Relaxed structures: Pm-3m ScPt3(100) on Ia-3d Y3Al5O12(100)

9 cells of ScPt3(100) on 1 of Y3Al5O12(100), with [001] along [001]; the film is strained by +0.5% and +0.5% in the plane and −0.3% along its normal. The learned potential PET-MAD placed the film on the substrate, for up to three pairs of terminations. DFT then relaxed up to 6 Å on each side of the interface, with the rest of the substrate held and the rest of the film rigid, and the same atoms of each slab alone.

The interface (70 Al, 168 O, 81 Pt, 27 Sc and 42 Y atoms), relaxed in r2SCAN+rVV10:
388
Lattice="11.9803 0 0 0 11.9803 0 0 0 46.08" pbc="T T F"
O 3.439 8.163 6.698
Y 3.051 6.218 6.979
O 6.467 0.231 7.238
O 0.71 5.678 7.285
O 5.258 6.114 7.345
Al 8.244 7.058 7.354
O 7.055 8.278 7.618
O 9.736 7.795 7.793
O 10.672 3.393 7.943
O 8.181 5.45 7.896
O 1.259 9.338 7.879
O 4.756 2.677 8.04
O 2.217 1.452 8.192
Al 3.095 9.035 8.177
Al 6.03 1.472 8.307
O 3.797 10.694 8.291
Al 11.917 4.566 8.419
Y 0.175 7.465 8.44
Y 6.052 10.542 8.375
Al 5.759 7.373 8.454
Y 0.064 1.6 8.629
Y 5.931 4.468 8.558
O 7.381 2.679 8.725
Al 9.175 2.773 8.7
Al 3.051 2.941 8.703
O 3.469 4.728 8.819
O 9.76 1.133 8.866
O 2.385 7.197 8.916
Al 9.351 9.175 8.869
O 8.444 10.629 8.903
O 1.111 3.478 9.187
O 4.723 8.543 9.192
Al 0.688 10.15 9.263
O 11.035 9.409 9.393
O 5.476 0.472 9.72
O 11.26 5.708 9.657
O 0.582 11.776 9.736
Y 3.119 0.079 9.766
O 6.52 6.376 9.761
Al 9.02 11.941 9.916
Al 2.938 5.939 9.995
Y 8.965 5.95 10.013
O 9.313 3.623 10.318
O 8.681 8.306 10.319
O 2.216 9.74 10.279
O 3.353 2.392 10.396
O 11.594 1.82 10.941
O 5.647 4.16 10.892
O 6.375 10.197 10.887
O 0.379 7.727 10.976
O 7.821 0.639 11.096
O 4.16 6.527 11.141
O 1.749 5.366 11.172
O 10.181 11.38 11.167
Y 4.468 9.026 11.403
Al 0 0.039 11.544
Al 5.993 0 11.451
Y 1.491 2.988 11.546
Al 10.475 3.022 11.538
Al 5.955 6.003 11.496
Al 11.968 5.985 11.503
Al 7.481 8.982 11.502
Al 4.508 2.977 11.555
Y 7.472 2.958 11.565
Y 10.499 8.947 11.644
Al 1.443 8.953 11.632
O 4.196 11.361 11.836
O 1.763 0.623 11.915
O 7.78 5.383 11.871
O 10.187 6.591 11.892
O 11.581 4.232 12.136
O 6.319 7.794 12.115
O 5.641 1.784 12.176
O 0.322 10.181 12.195
O 9.354 2.389 12.729
O 3.363 3.601 12.729
O 2.627 8.379 12.729
O 8.617 9.591 12.729
Al 2.995 0 13.014
Y 8.985 0 13.014
Y 2.995 5.99 13.014
Al 8.985 5.99 13.014
O 11.374 0.368 13.299
O 5.384 5.622 13.299
O 0.606 6.359 13.299
O 6.596 11.612 13.299
O 1.213 2.627 13.906
O 7.203 3.363 13.906
O 10.768 8.617 13.906
O 4.777 9.354 13.906
O 3.601 1.213 14.143
O 9.591 4.777 14.143
O 8.379 7.203 14.143
O 2.389 10.768 14.143
Al 0 1.498 14.512
Y 5.99 1.498 14.512
Al 2.995 2.995 14.512
Al 8.985 2.995 14.512
Y 0 4.493 14.512
Al 5.99 4.493 14.512
Al 0 7.488 14.512
Y 5.99 7.488 14.512
Al 2.995 8.985 14.512
Al 8.985 8.985 14.512
Y 0 10.483 14.512
Al 5.99 10.483 14.512
O 8.379 1.213 14.88
O 2.389 4.777 14.88
O 3.601 7.203 14.88
O 9.591 10.768 14.88
O 10.768 2.627 15.117
O 4.777 3.363 15.117
O 1.213 8.617 15.117
O 7.203 9.354 15.117
O 0.606 0.368 15.724
O 6.596 5.622 15.724
O 11.374 6.359 15.724
O 5.384 11.612 15.724
Y 2.995 0 16.009
Al 8.985 0 16.009
Al 2.995 5.99 16.009
Y 8.985 5.99 16.009
O 2.627 2.389 16.294
O 8.617 3.601 16.294
O 9.354 8.379 16.294
O 3.363 9.591 16.294
O 6.359 1.782 16.901
O 0.368 4.208 16.901
O 5.622 7.772 16.901
O 11.612 10.198 16.901
O 10.198 0.606 17.138
O 4.208 5.384 17.138
O 1.782 6.596 17.138
O 7.772 11.374 17.138
Al 0 0 17.507
Al 5.99 0 17.507
Al 1.498 2.995 17.507
Y 4.493 2.995 17.507
Al 7.488 2.995 17.507
Y 10.483 2.995 17.507
Al 0 5.99 17.507
Al 5.99 5.99 17.507
Y 1.498 8.985 17.507
Al 4.493 8.985 17.507
Y 7.488 8.985 17.507
Al 10.483 8.985 17.507
O 4.208 0.606 17.875
O 10.198 5.384 17.875
O 7.772 6.596 17.875
O 1.782 11.374 17.875
O 0.368 1.782 18.113
O 6.359 4.208 18.113
O 11.612 7.772 18.113
O 5.622 10.198 18.113
O 8.617 2.389 18.719
O 2.627 3.601 18.719
O 3.363 8.379 18.719
O 9.354 9.591 18.719
Al 2.995 0 19.004
Y 8.985 0 19.004
Y 2.995 5.99 19.004
Al 8.985 5.99 19.004
O 6.596 0.368 19.289
O 0.606 5.622 19.289
O 5.384 6.359 19.289
O 11.374 11.612 19.289
O 4.777 2.627 19.896
O 10.768 3.363 19.896
O 7.203 8.617 19.896
O 1.213 9.354 19.896
O 2.389 1.213 20.133
O 8.379 4.777 20.133
O 9.591 7.203 20.133
O 3.601 10.768 20.133
Y 0 1.498 20.502
Al 5.99 1.498 20.502
Al 2.995 2.995 20.502
Al 8.985 2.995 20.502
Al 0 4.493 20.502
Y 5.99 4.493 20.502
Y 0 7.488 20.502
Al 5.99 7.488 20.502
Al 2.995 8.985 20.502
Al 8.985 8.985 20.502
Al 0 10.483 20.502
Y 5.99 10.483 20.502
O 9.591 1.213 20.87
O 3.601 4.777 20.87
O 2.389 7.203 20.87
O 8.379 10.768 20.87
O 7.203 2.627 21.108
O 1.213 3.363 21.108
O 4.777 8.617 21.108
O 10.768 9.354 21.108
O 5.384 0.368 21.714
O 11.374 5.622 21.714
O 6.596 6.359 21.714
O 0.606 11.612 21.714
Y 2.995 0 21.999
Al 8.985 0 21.999
Al 2.995 5.99 21.999
Y 8.985 5.99 21.999
O 3.363 2.389 22.284
O 9.354 3.601 22.284
O 8.617 8.379 22.284
O 2.627 9.591 22.284
O 11.631 1.779 22.88
O 5.622 4.209 22.874
O 0.35 7.765 22.885
O 6.343 10.2 22.881
O 7.752 0.609 23.1
O 1.779 5.384 23.133
O 4.206 6.593 23.132
O 10.213 11.413 23.148
Al 0.043 0.028 23.538
Al 5.955 0.011 23.497
Y 1.491 2.988 23.491
Al 4.494 3.003 23.473
Y 7.473 2.983 23.477
Al 10.5 2.991 23.478
Al 0.01 5.966 23.522
Al 5.973 6.003 23.503
Al 1.483 8.976 23.456
Y 4.491 8.977 23.474
Al 7.478 8.987 23.486
Y 10.483 8.996 23.489
O 7.755 5.359 23.843
O 10.204 6.566 23.846
O 1.818 0.612 23.912
O 4.191 11.388 23.911
O 5.611 1.804 24.108
O 11.627 4.171 24.131
O 6.345 7.79 24.101
O 0.389 10.211 24.07
O 2.602 8.31 24.639
O 9.36 2.352 24.653
O 3.353 3.65 24.653
O 8.603 9.637 24.675
Y 8.956 0.004 24.947
Al 8.976 5.969 24.938
Al 2.999 0 25.141
Y 2.985 5.98 25.076
O 5.406 5.647 25.286
O 0.591 6.297 25.325
O 6.568 11.655 25.254
O 11.511 0.402 25.376
O 10.831 8.626 25.773
O 7.204 3.317 25.945
O 4.747 9.367 25.89
O 8.389 7.268 25.99
O 1.265 2.577 26.072
O 9.523 4.722 26.084
O 3.626 1.308 26.152
O 2.405 10.649 26.152
Al 2.938 8.889 26.327
Al 9.017 2.942 26.363
Al 3.05 3.071 26.354
Al 9.031 9.046 26.447
Y 0.143 10.444 26.412
Al 6.009 10.476 26.412
Y 5.827 1.469 26.548
Al 6.038 4.519 26.483
Al 11.939 7.455 26.504
Y 0.055 4.439 26.639
Y 5.948 7.531 26.567
O 9.698 10.801 26.716
O 8.39 1.239 26.809
Al 0.084 1.413 26.769
O 2.402 4.764 26.906
O 3.611 7.225 26.87
O 4.744 3.47 27.036
O 1.236 8.529 27.085
O 7.243 9.409 27.082
O 10.707 2.572 27.154
O 6.678 5.682 27.64
O 11.237 6.311 27.667
Al 9.271 0.099 27.834
Y 8.979 6.141 27.772
O 5.776 11.487 27.821
O 9.706 8.556 28.112
Sc 3.023 5.999 28.518
Pt 0.254 0.094 28.986
Sc 6.751 10.107 29.23
Pt 4.624 3.447 29.344
Sc 10.739 2.345 29.385
Pt 1.29 7.884 29.509
Pt 4.775 0.264 29.613
Sc 2.512 1.778 29.563
Sc 10.569 9.785 29.566
Pt 0.914 4.023 29.693
Sc 6.537 5.894 29.694
Pt 4.821 8.074 29.663
Sc 2.849 10.158 29.665
Sc 7.027 2.056 29.84
Pt 8.827 4.142 29.767
Sc 11.177 6.052 29.759
Pt 8.581 7.925 29.828
Pt 8.827 0 30.006
Pt 0.802 10.064 31.386
Pt 2.891 3.979 31.53
Pt 2.806 0.049 31.573
Pt 10.901 0.034 31.623
Pt 0.792 1.992 31.563
Pt 4.813 2.02 31.639
Pt 6.769 4.029 31.625
Pt 10.87 4.047 31.645
Pt 4.707 5.993 31.559
Pt 0.991 6.058 31.619
Pt 10.868 8.033 31.594
Pt 2.859 8.084 31.629
Pt 4.835 10.085 31.552
Pt 6.786 0.008 31.668
Pt 8.899 2.084 31.719
Pt 8.823 6.033 31.691
Pt 6.75 8.015 31.653
Pt 8.8 9.954 31.712
Sc 2.829 10.027 33.544
Pt 0.874 0.034 33.566
Pt 8.847 0.035 33.599
Pt 4.828 0.053 33.609
Sc 6.832 2.033 33.591
Sc 10.862 2.031 33.618
Sc 2.821 2.058 33.562
Pt 0.879 4.045 33.57
Pt 4.819 4.022 33.59
Pt 8.848 4.058 33.617
Sc 2.853 6.03 33.607
Sc 6.789 6.044 33.565
Sc 10.873 6.04 33.569
Pt 4.809 8.047 33.589
Pt 8.825 8.017 33.622
Pt 0.861 8.053 33.575
Sc 6.804 10.015 33.618
Sc 10.855 10.036 33.566
Pt 2.841 0.046 35.549
Pt 6.835 0.046 35.549
Pt 10.828 0.046 35.549
Pt 0.844 2.042 35.548
Pt 4.838 2.042 35.548
Pt 8.831 2.042 35.548
Pt 2.841 4.039 35.549
Pt 6.835 4.039 35.549
Pt 10.828 4.039 35.549
Pt 0.844 6.036 35.548
Pt 4.838 6.036 35.548
Pt 8.831 6.036 35.548
Pt 2.841 8.033 35.549
Pt 6.835 8.033 35.549
Pt 10.828 8.033 35.549
Pt 0.844 10.029 35.548
Pt 4.838 10.029 35.548
Pt 8.831 10.029 35.548
Pt 0.844 0.046 37.502
Pt 4.837 0.046 37.502
Pt 8.831 0.046 37.502
Pt 0.844 4.039 37.502
Pt 4.837 4.039 37.502
Pt 8.831 4.039 37.502
Pt 0.844 8.033 37.502
Pt 4.837 8.033 37.502
Pt 8.831 8.033 37.502
Sc 2.844 2.043 37.565
Sc 6.838 2.043 37.565
Sc 10.831 2.043 37.565
Sc 2.844 6.037 37.565
Sc 6.838 6.037 37.565
Sc 10.831 6.037 37.565
Sc 2.844 10.03 37.565
Sc 6.838 10.03 37.565
Sc 10.831 10.03 37.565
Pt 2.841 0.046 39.405
Pt 6.835 0.046 39.405
Pt 10.828 0.046 39.405
Pt 0.844 2.042 39.405
Pt 4.838 2.042 39.405
Pt 8.831 2.042 39.405
Pt 2.841 4.039 39.405
Pt 6.835 4.039 39.405
Pt 10.828 4.039 39.405
Pt 0.844 6.035 39.405
Pt 4.838 6.035 39.405
Pt 8.831 6.035 39.405
Pt 2.841 8.033 39.405
Pt 6.835 8.033 39.405
Pt 10.828 8.033 39.405
Pt 0.844 10.029 39.405
Pt 4.838 10.029 39.405
Pt 8.831 10.029 39.405

The strained slab of Pm-3m ScPt3(100) alone (81 Pt and 27 Sc atoms), relaxed in r2SCAN+rVV10:
108
Lattice="11.9803 0 0 0 11.9803 0 0 0 23.04" pbc="T T F"
Pt 0.864 0.058 6.715
Pt 4.858 0.058 6.715
Pt 8.851 0.058 6.715
Sc 2.861 2.055 6.681
Sc 6.854 2.055 6.681
Sc 10.848 2.055 6.681
Pt 0.864 4.051 6.715
Pt 4.858 4.051 6.715
Pt 8.851 4.051 6.715
Sc 2.861 6.048 6.681
Sc 6.854 6.048 6.681
Sc 10.848 6.048 6.681
Pt 0.864 8.045 6.715
Pt 4.858 8.045 6.715
Pt 8.851 8.045 6.715
Sc 2.861 10.041 6.681
Sc 6.854 10.041 6.681
Sc 10.848 10.041 6.681
Pt 2.861 0.058 8.629
Pt 6.854 0.058 8.629
Pt 10.848 0.058 8.629
Pt 0.864 2.055 8.629
Pt 4.858 2.055 8.629
Pt 8.851 2.055 8.629
Pt 2.861 4.051 8.629
Pt 6.854 4.051 8.629
Pt 10.848 4.051 8.629
Pt 0.864 6.048 8.629
Pt 4.858 6.048 8.629
Pt 8.851 6.048 8.629
Pt 2.861 8.045 8.629
Pt 6.854 8.045 8.629
Pt 10.848 8.045 8.629
Pt 0.864 10.041 8.629
Pt 4.858 10.041 8.629
Pt 8.851 10.041 8.629
Pt 0.864 0.058 10.598
Pt 4.858 0.058 10.598
Pt 8.851 0.058 10.598
Sc 2.861 2.055 10.599
Sc 6.854 2.055 10.599
Sc 10.848 2.055 10.599
Pt 0.864 4.051 10.598
Pt 4.858 4.051 10.598
Pt 8.851 4.051 10.598
Sc 2.861 6.048 10.599
Sc 6.854 6.048 10.599
Sc 10.848 6.048 10.599
Pt 0.864 8.045 10.598
Pt 4.858 8.045 10.598
Pt 8.851 8.045 10.598
Sc 2.861 10.041 10.599
Sc 6.854 10.041 10.599
Sc 10.848 10.041 10.599
Pt 2.861 0.058 12.558
Pt 6.854 0.058 12.558
Pt 10.848 0.058 12.558
Pt 0.864 2.054 12.557
Pt 4.857 2.054 12.557
Pt 8.851 2.054 12.557
Pt 2.861 4.051 12.558
Pt 6.854 4.051 12.558
Pt 10.848 4.051 12.558
Pt 0.864 6.048 12.557
Pt 4.857 6.048 12.557
Pt 8.851 6.048 12.557
Pt 2.861 8.045 12.558
Pt 6.854 8.045 12.558
Pt 10.848 8.045 12.558
Pt 0.864 10.041 12.557
Pt 4.857 10.041 12.557
Pt 8.851 10.041 12.557
Pt 0.864 0.058 14.511
Pt 4.857 0.058 14.511
Pt 8.851 0.058 14.511
Pt 0.864 4.051 14.511
Pt 4.857 4.051 14.511
Pt 8.851 4.051 14.511
Pt 0.864 8.045 14.511
Pt 4.857 8.045 14.511
Pt 8.851 8.045 14.511
Sc 2.864 2.056 14.574
Sc 6.857 2.056 14.574
Sc 10.851 2.056 14.574
Sc 2.864 6.049 14.574
Sc 6.857 6.049 14.574
Sc 10.851 6.049 14.574
Sc 2.864 10.042 14.574
Sc 6.857 10.042 14.574
Sc 10.851 10.042 14.574
Pt 2.861 0.058 16.414
Pt 6.855 0.058 16.414
Pt 10.848 0.058 16.414
Pt 0.864 2.054 16.414
Pt 4.857 2.054 16.414
Pt 8.851 2.054 16.414
Pt 2.861 4.051 16.414
Pt 6.855 4.051 16.414
Pt 10.848 4.051 16.414
Pt 0.864 6.047 16.414
Pt 4.857 6.047 16.414
Pt 8.851 6.047 16.414
Pt 2.861 8.045 16.414
Pt 6.855 8.045 16.414
Pt 10.848 8.045 16.414
Pt 0.864 10.041 16.414
Pt 4.857 10.041 16.414
Pt 8.851 10.041 16.414

The interface (70 Al, 168 O, 81 Pt, 27 Sc and 42 Y atoms), relaxed in r2SCAN+rVV10:
388
Lattice="11.9803 0 0 0 11.9803 0 0 0 46.08" pbc="T T F"
O 3.439 8.163 6.733
Y 3.051 6.218 7.014
O 6.467 0.231 7.274
O 0.71 5.678 7.321
O 5.258 6.114 7.38
Al 8.244 7.058 7.389
O 7.055 8.278 7.653
O 9.736 7.795 7.829
O 8.181 5.45 7.932
O 1.259 9.338 7.915
O 10.672 3.393 7.979
O 4.756 2.677 8.075
O 2.217 1.452 8.227
Al 3.095 9.035 8.213
Al 6.03 1.472 8.343
O 3.797 10.694 8.326
Y 6.052 10.542 8.411
Al 11.917 4.566 8.455
Al 5.759 7.373 8.49
Y 0.175 7.465 8.476
Y 5.931 4.468 8.593
Y 0.064 1.6 8.665
Al 9.175 2.773 8.736
Al 3.051 2.941 8.739
O 7.381 2.679 8.76
O 9.76 1.133 8.901
O 3.469 4.728 8.854
Al 9.351 9.175 8.905
O 8.444 10.629 8.939
O 2.385 7.197 8.951
O 1.111 3.478 9.222
O 4.723 8.543 9.227
Al 0.688 10.15 9.298
O 11.035 9.409 9.429
O 11.26 5.708 9.692
Y 3.119 0.079 9.802
O 5.476 0.472 9.756
O 6.52 6.376 9.796
O 0.582 11.776 9.771
Al 2.938 5.939 10.031
Y 8.965 5.95 10.048
Al 9.02 11.941 9.951
O 2.216 9.74 10.314
O 3.353 2.392 10.431
O 9.313 3.623 10.353
O 8.681 8.306 10.354
O 5.647 4.16 10.928
O 6.375 10.197 10.922
O 11.594 1.82 10.977
O 0.379 7.727 11.011
O 7.821 0.639 11.132
O 1.749 5.366 11.207
O 4.16 6.527 11.176
O 10.181 11.38 11.202
Y 4.468 9.026 11.438
Al 5.993 0 11.487
Al 5.955 6.003 11.532
Al 11.968 5.985 11.538
Al 7.481 8.982 11.538
Al 0 0.039 11.579
Y 1.491 2.988 11.582
Al 4.508 2.977 11.591
Y 7.472 2.958 11.6
Al 10.475 3.022 11.573
Y 10.499 8.947 11.68
Al 1.443 8.953 11.667
O 7.78 5.383 11.907
O 10.187 6.591 11.927
O 4.196 11.361 11.872
O 1.763 0.623 11.951
O 5.641 1.784 12.211
O 11.581 4.232 12.171
O 6.319 7.794 12.151
O 0.322 10.181 12.23
O 9.354 2.389 12.765
O 3.363 3.601 12.765
O 2.627 8.379 12.765
O 8.617 9.591 12.765
Al 2.995 0 13.049
Y 8.985 0 13.049
Y 2.995 5.99 13.049
Al 8.985 5.99 13.049
O 11.374 0.368 13.334
O 5.384 5.622 13.334
O 0.606 6.359 13.334
O 6.596 11.612 13.334
O 1.213 2.627 13.941
O 7.203 3.363 13.941
O 10.768 8.617 13.941
O 4.777 9.354 13.941
O 3.601 1.213 14.179
O 9.591 4.777 14.179
O 8.379 7.203 14.179
O 2.389 10.768 14.179
Al 0 1.498 14.547
Y 5.99 1.498 14.547
Al 2.995 2.995 14.547
Al 8.985 2.995 14.547
Y 0 4.493 14.547
Al 5.99 4.493 14.547
Al 0 7.488 14.547
Y 5.99 7.488 14.547
Al 2.995 8.985 14.547
Al 8.985 8.985 14.547
Y 0 10.483 14.547
Al 5.99 10.483 14.547
O 8.379 1.213 14.915
O 2.389 4.777 14.915
O 3.601 7.203 14.915
O 9.591 10.768 14.915
O 10.768 2.627 15.153
O 4.777 3.363 15.153
O 1.213 8.617 15.153
O 7.203 9.354 15.153
O 0.606 0.368 15.76
O 6.596 5.622 15.76
O 11.374 6.359 15.76
O 5.384 11.612 15.76
Y 2.995 0 16.044
Al 8.985 0 16.044
Al 2.995 5.99 16.044
Y 8.985 5.99 16.044
O 2.627 2.389 16.329
O 8.617 3.601 16.329
O 9.354 8.379 16.329
O 3.363 9.591 16.329
O 6.359 1.782 16.936
O 0.368 4.208 16.936
O 5.622 7.772 16.936
O 11.612 10.198 16.936
O 10.198 0.606 17.174
O 4.208 5.384 17.174
O 1.782 6.596 17.174
O 7.772 11.374 17.174
Al 0 0 17.542
Al 5.99 0 17.542
Al 1.498 2.995 17.542
Y 4.493 2.995 17.542
Al 7.488 2.995 17.542
Y 10.483 2.995 17.542
Al 0 5.99 17.542
Al 5.99 5.99 17.542
Y 1.498 8.985 17.542
Al 4.493 8.985 17.542
Y 7.488 8.985 17.542
Al 10.483 8.985 17.542
O 4.208 0.606 17.91
O 10.198 5.384 17.91
O 7.772 6.596 17.91
O 1.782 11.374 17.91
O 0.368 1.782 18.148
O 6.359 4.208 18.148
O 11.612 7.772 18.148
O 5.622 10.198 18.148
O 8.617 2.389 18.755
O 2.627 3.601 18.755
O 3.363 8.379 18.755
O 9.354 9.591 18.755
Al 2.995 0 19.04
Y 8.985 0 19.04
Y 2.995 5.99 19.04
Al 8.985 5.99 19.04
O 6.596 0.368 19.324
O 0.606 5.622 19.324
O 5.384 6.359 19.324
O 11.374 11.612 19.324
O 4.777 2.627 19.931
O 10.768 3.363 19.931
O 7.203 8.617 19.931
O 1.213 9.354 19.931
O 2.389 1.213 20.169
O 8.379 4.777 20.169
O 9.591 7.203 20.169
O 3.601 10.768 20.169
Y 0 1.498 20.537
Al 5.99 1.498 20.537
Al 2.995 2.995 20.537
Al 8.985 2.995 20.537
Al 0 4.493 20.537
Y 5.99 4.493 20.537
Y 0 7.488 20.537
Al 5.99 7.488 20.537
Al 2.995 8.985 20.537
Al 8.985 8.985 20.537
Al 0 10.483 20.537
Y 5.99 10.483 20.537
O 9.591 1.213 20.905
O 3.601 4.777 20.905
O 2.389 7.203 20.905
O 8.379 10.768 20.905
O 7.203 2.627 21.143
O 1.213 3.363 21.143
O 4.777 8.617 21.143
O 10.768 9.354 21.143
O 5.384 0.368 21.75
O 11.374 5.622 21.75
O 6.596 6.359 21.75
O 0.606 11.612 21.75
Y 2.995 0 22.035
Al 8.985 0 22.035
Al 2.995 5.99 22.035
Y 8.985 5.99 22.035
O 3.363 2.389 22.319
O 9.354 3.601 22.319
O 8.617 8.379 22.319
O 2.627 9.591 22.319
O 11.63 1.781 22.922
O 5.61 4.203 22.895
O 0.358 7.773 22.906
O 6.339 10.2 22.93
O 7.743 0.595 23.138
O 1.786 5.376 23.178
O 4.197 6.604 23.177
O 10.211 11.416 23.195
Al 5.952 0.013 23.543
Y 1.501 2.997 23.518
Al 4.478 3.014 23.522
Y 7.46 2.967 23.483
Al 10.495 2.984 23.506
Al 0.033 5.982 23.528
Al 5.946 5.984 23.518
Al 1.493 8.971 23.505
Y 4.484 8.982 23.511
Al 7.476 8.986 23.516
Y 10.484 8.991 23.518
Al 0.035 0.023 23.564
O 1.795 0.618 23.931
O 7.741 5.335 23.867
O 10.211 6.552 23.874
O 4.187 11.421 23.933
O 5.608 1.815 24.141
O 6.35 7.772 24.128
O 0.378 10.201 24.11
O 11.616 4.177 24.176
O 9.333 2.32 24.65
O 3.343 3.658 24.711
O 2.609 8.318 24.709
O 8.623 9.627 24.685
Al 8.973 5.941 24.946
Y 8.923 11.947 25.013
Al 2.99 0.033 25.156
Y 2.986 6 25.249
O 5.369 5.606 25.305
O 0.622 6.35 25.299
O 6.58 11.684 25.331
O 11.477 0.373 25.446
O 4.748 9.437 25.849
O 10.828 8.618 25.857
O 7.201 3.271 26.031
O 8.42 7.244 25.98
O 1.24 2.518 26.099
O 9.471 4.702 26.119
O 2.362 10.705 26.146
O 3.614 1.34 26.151
Al 9.036 2.88 26.344
Al 2.997 3.059 26.421
Al 2.983 8.993 26.372
Y 0.117 10.414 26.436
Y 0.034 4.479 26.533
Al 5.992 4.484 26.517
Al 0.028 7.479 26.507
Y 5.995 7.545 26.46
Al 8.966 9.014 26.455
Al 5.971 10.513 26.508
Y 5.79 1.488 26.562
Al 11.979 1.469 26.763
O 9.681 10.715 26.773
O 8.553 1.179 26.922
O 2.254 4.695 26.919
O 10.725 2.674 27.048
O 3.774 7.446 27.041
O 7.196 9.37 26.956
O 4.701 3.454 27.146
O 1.286 8.575 27.114
O 6.746 5.691 27.538
O 11.286 6.341 27.621
Y 8.984 6.111 27.77
O 5.385 11.601 27.758
Al 9.502 0.029 27.929
O 9.353 8.318 28.171
Pt 0.023 11.833 29.003
Pt 4.121 7.549 29.325
Pt 2.059 1.62 29.435
Pt 2.166 5.519 29.441
Pt 1.903 9.733 29.35
Pt 4.092 11.605 29.432
Pt 4.134 3.527 29.481
Pt 10.134 1.713 29.616
Pt 0.181 3.562 29.642
Pt 6.198 5.511 29.604
Pt 0.173 7.502 29.613
Pt 6.07 9.611 29.596
Pt 10.144 9.706 29.562
Pt 6.178 1.638 29.685
Pt 8.17 3.588 29.697
Pt 7.992 7.796 29.75
Pt 8.037 11.588 29.755
Pt 10.316 5.47 29.912
Sc 4.052 9.543 31.313
Pt 2.18 11.543 31.348
Sc 0.201 1.544 31.444
Sc 4.101 1.582 31.404
Sc 4.117 5.609 31.357
Pt 2.161 7.569 31.422
Sc 0.171 9.588 31.383
Pt 2.228 3.569 31.468
Sc 8.104 5.615 31.516
Pt 6.067 7.59 31.5
Pt 10.134 7.62 31.54
Pt 6.04 11.561 31.539
Pt 10.192 11.576 31.469
Sc 8.14 1.605 31.562
Pt 10.143 3.533 31.635
Pt 6.091 3.642 31.552
Sc 0.316 5.569 31.56
Sc 8.128 9.626 31.607
Pt 2.149 1.565 33.421
Pt 4.106 7.596 33.423
Pt 2.145 9.58 33.417
Pt 0.179 11.558 33.411
Pt 6.098 1.589 33.452
Pt 10.155 1.556 33.477
Pt 0.182 3.557 33.467
Pt 4.126 3.578 33.47
Pt 8.117 3.599 33.506
Pt 2.179 5.586 33.49
Pt 6.096 5.609 33.47
Pt 10.152 5.597 33.489
Pt 0.167 7.604 33.453
Pt 8.12 7.596 33.468
Pt 6.077 9.584 33.468
Pt 10.161 9.602 33.463
Pt 4.102 11.567 33.471
Pt 8.12 11.589 33.494
Sc 0.138 1.593 35.424
Sc 4.131 1.593 35.424
Sc 8.124 1.593 35.424
Pt 2.138 3.591 35.423
Pt 6.131 3.591 35.423
Pt 10.124 3.591 35.423
Sc 0.138 5.586 35.424
Sc 4.131 5.586 35.424
Sc 8.124 5.586 35.424
Pt 2.138 7.585 35.423
Pt 6.131 7.585 35.423
Pt 10.124 7.585 35.423
Sc 0.138 9.579 35.424
Sc 4.131 9.579 35.424
Sc 8.124 9.579 35.424
Pt 2.138 11.578 35.423
Pt 6.131 11.578 35.423
Pt 10.124 11.578 35.423
Pt 2.137 1.595 37.411
Pt 6.13 1.595 37.411
Pt 10.123 1.595 37.411
Pt 0.141 3.59 37.412
Pt 4.135 3.59 37.412
Pt 8.128 3.59 37.412
Pt 2.137 5.588 37.411
Pt 6.13 5.588 37.411
Pt 10.123 5.588 37.411
Pt 0.141 7.583 37.412
Pt 4.135 7.583 37.412
Pt 8.128 7.583 37.412
Pt 2.137 9.582 37.411
Pt 6.13 9.582 37.411
Pt 10.123 9.582 37.411
Pt 0.141 11.577 37.412
Pt 4.135 11.577 37.412
Pt 8.128 11.577 37.412
Pt 2.136 3.589 39.343
Pt 6.13 3.589 39.343
Pt 10.123 3.589 39.343
Pt 2.136 7.582 39.343
Pt 6.13 7.582 39.343
Pt 10.123 7.582 39.343
Pt 2.136 11.575 39.343
Pt 6.13 11.575 39.343
Pt 10.123 11.575 39.343
Sc 0.14 1.593 39.413
Sc 4.133 1.593 39.413
Sc 8.127 1.593 39.413
Sc 0.14 5.587 39.413
Sc 4.133 5.587 39.413
Sc 8.127 5.587 39.413
Sc 0.14 9.58 39.413
Sc 4.133 9.58 39.413
Sc 8.127 9.58 39.413
